Relaxed structures: P63/mmc Ru(10-11) on P3221 SiO2(10-10)

4 cells of Ru(10-11) on 2 of SiO2(10-10), with [1-210] along [0001]; the film is strained by +0.2% and −0.3% in the plane and +0.2% along its normal. The learned potential PET-MAD placed the film on the substrate, for up to three pairs of terminations. DFT then relaxed up to 6 Å on each side of the interface, with the rest of the substrate held and the rest of the film rigid, and the same atoms of each slab alone.

The strained slab of P63/mmc Ru(10-11) alone (Ru48), relaxed in r2SCAN+rVV10:
48
Lattice="0 5.3827 0 -9.748 0 0 0 0 24" pbc="T T F"
Ru -7.869 1.151 6.814
Ru -2.995 2.497 6.814
Ru -7.869 3.842 6.814
Ru -2.995 5.188 6.814
Ru -5.211 1.151 7.104
Ru -0.337 2.497 7.104
Ru -5.211 3.842 7.104
Ru -0.337 5.188 7.104
Ru -1.876 1.151 8.749
Ru -6.75 2.497 8.749
Ru -1.876 3.842 8.749
Ru -6.75 5.188 8.749
Ru -8.99 1.151 9.064
Ru -4.116 2.497 9.064
Ru -8.99 3.842 9.064
Ru -4.116 5.188 9.064
Ru -5.592 1.151 10.813
Ru -0.718 2.497 10.813
Ru -5.592 3.842 10.813
Ru -0.718 5.188 10.813
Ru -2.964 1.151 11.155
Ru -7.838 2.497 11.155
Ru -2.964 3.842 11.155
Ru -7.838 5.188 11.155
Ru -9.323 1.151 12.847
Ru -4.449 2.497 12.847
Ru -9.323 3.842 12.847
Ru -4.449 5.188 12.847
Ru -6.699 1.151 13.183
Ru -1.825 2.497 13.183
Ru -6.699 3.842 13.183
Ru -1.825 5.188 13.183
Ru -3.315 1.149 14.934
Ru -8.189 2.494 14.934
Ru -3.315 3.84 14.934
Ru -8.189 5.186 14.934
Ru -0.687 1.149 15.236
Ru -5.561 2.495 15.236
Ru -0.687 3.841 15.236
Ru -5.561 5.186 15.236
Ru -7.112 1.15 16.912
Ru -2.238 2.495 16.912
Ru -7.112 3.841 16.912
Ru -2.238 5.187 16.912
Ru -4.465 1.15 17.192
Ru -9.339 2.495 17.192
Ru -4.465 3.841 17.192
Ru -9.339 5.187 17.192

The interface (O60Ru48Si30), relaxed in r2SCAN+rVV10:
138
Lattice="0 5.3827 0 -9.748 0 0 0 0 46.08" pbc="T T F"
O -8.764 3.945 6.96
O -3.89 3.945 6.96
O -6.995 0.761 7.198
O -2.122 0.761 7.198
Si -8.28 5.165 7.749
Si -3.406 5.165 7.749
Si -5.91 1.584 7.967
Si -1.036 1.584 7.967
O -9.342 1.032 8.056
O -4.468 1.032 8.056
O -6.19 2.802 8.911
O -1.316 2.802 8.911
O -7.778 4.863 9.313
O -2.904 4.863 9.313
Si -7.112 3.586 10.009
Si -2.238 3.586 10.009
O -8.122 2.469 10.584
O -3.248 2.469 10.584
O -6.176 4.16 11.195
O -1.302 4.16 11.195
O -5.216 1.18 11.718
O -0.342 1.18 11.718
Si -8.619 1.802 11.963
Si -3.745 1.802 11.963
Si -6.179 0 12.264
Si -1.305 0 12.264
O -7.656 0.604 12.49
O -2.782 0.604 12.49
O -8.641 2.984 13.058
O -3.767 2.984 13.058
O -5.636 4.779 13.656
O -0.762 4.779 13.656
Si -9.575 3.588 14.225
Si -4.701 3.588 14.225
O -5.636 2.398 14.793
O -0.762 2.398 14.793
O -8.641 4.193 15.391
O -3.767 4.193 15.391
O -7.656 1.19 15.959
O -2.782 1.19 15.959
Si -6.179 1.794 16.185
Si -1.305 1.794 16.185
Si -8.616 0 16.485
Si -3.742 0 16.485
O -5.219 0.604 16.711
O -0.345 0.604 16.711
O -6.204 2.984 17.279
O -1.33 2.984 17.279
O -8.073 4.779 17.877
O -3.199 4.779 17.877
Si -7.138 3.588 18.445
Si -2.264 3.588 18.445
O -8.073 2.398 19.014
O -3.199 2.398 19.014
O -6.204 4.193 19.612
O -1.33 4.193 19.612
O -5.219 1.19 20.18
O -0.345 1.19 20.18
Si -8.616 1.794 20.406
Si -3.742 1.794 20.406
Si -6.179 0 20.706
Si -1.305 0 20.706
O -7.656 0.604 20.932
O -2.782 0.604 20.932
O -8.641 2.984 21.5
O -3.767 2.984 21.5
O -5.651 4.763 22.095
O -0.754 4.788 22.101
Si -9.554 3.608 22.669
Si -4.734 3.558 22.66
O -5.667 2.354 23.213
O -0.733 2.418 23.247
O -8.591 4.225 23.81
O -3.839 4.144 23.861
O -2.766 1.106 24.27
O -7.607 1.187 24.555
Si -1.322 1.742 24.582
Si -6.144 1.864 24.682
Si -3.736 5.365 24.91
Si -8.61 5.37 24.952
O -0.347 0.575 25.123
O -5.156 0.695 25.224
O -6.148 3.194 25.631
O -1.44 2.864 25.731
O -3.117 4.767 26.284
O -8.236 4.661 26.377
Si -2.396 3.408 26.924
Si -7.011 3.682 26.949
O -3.687 2.329 27.224
O -7.714 2.203 27.327
Ru -4.165 0.816 28.688
Ru -9.156 2.179 28.715
Ru -9.089 4.892 28.747
Ru -4.227 3.572 28.77
Ru -6.413 4.829 29.031
Ru -1.535 0.841 29.093
Ru -6.482 2.142 29.077
Ru -1.554 3.556 29.114
Ru -7.989 0.813 30.694
Ru -3.123 2.183 30.722
Ru -8.009 3.527 30.72
Ru -3.148 4.882 30.738
Ru -5.362 0.844 31.044
Ru -5.384 3.523 31.045
Ru -0.509 2.159 31.117
Ru -0.46 4.904 31.052
Ru -1.989 0.833 32.798
Ru -6.864 2.176 32.795
Ru -1.981 3.532 32.788
Ru -6.84 4.872 32.765
Ru -9.101 0.823 33.122
Ru -4.247 2.173 33.119
Ru -9.089 3.53 33.132
Ru -4.206 4.872 33.139
Ru -5.713 0.832 34.824
Ru -0.839 2.178 34.824
Ru -5.713 3.524 34.824
Ru -0.839 4.869 34.824
Ru -3.089 0.832 35.161
Ru -7.963 2.178 35.161
Ru -3.089 3.523 35.161
Ru -7.963 4.869 35.161
Ru -9.453 0.83 36.912
Ru -4.579 2.176 36.912
Ru -9.453 3.521 36.912
Ru -4.579 4.867 36.912
Ru -6.825 0.831 37.214
Ru -1.951 2.176 37.214
Ru -6.825 3.522 37.214
Ru -1.951 4.868 37.214
Ru -3.502 0.831 38.89
Ru -8.376 2.177 38.89
Ru -3.502 3.522 38.89
Ru -8.376 4.868 38.89
Ru -0.855 0.831 39.17
Ru -5.729 2.176 39.17
Ru -0.855 3.522 39.17
Ru -5.729 4.868 39.17
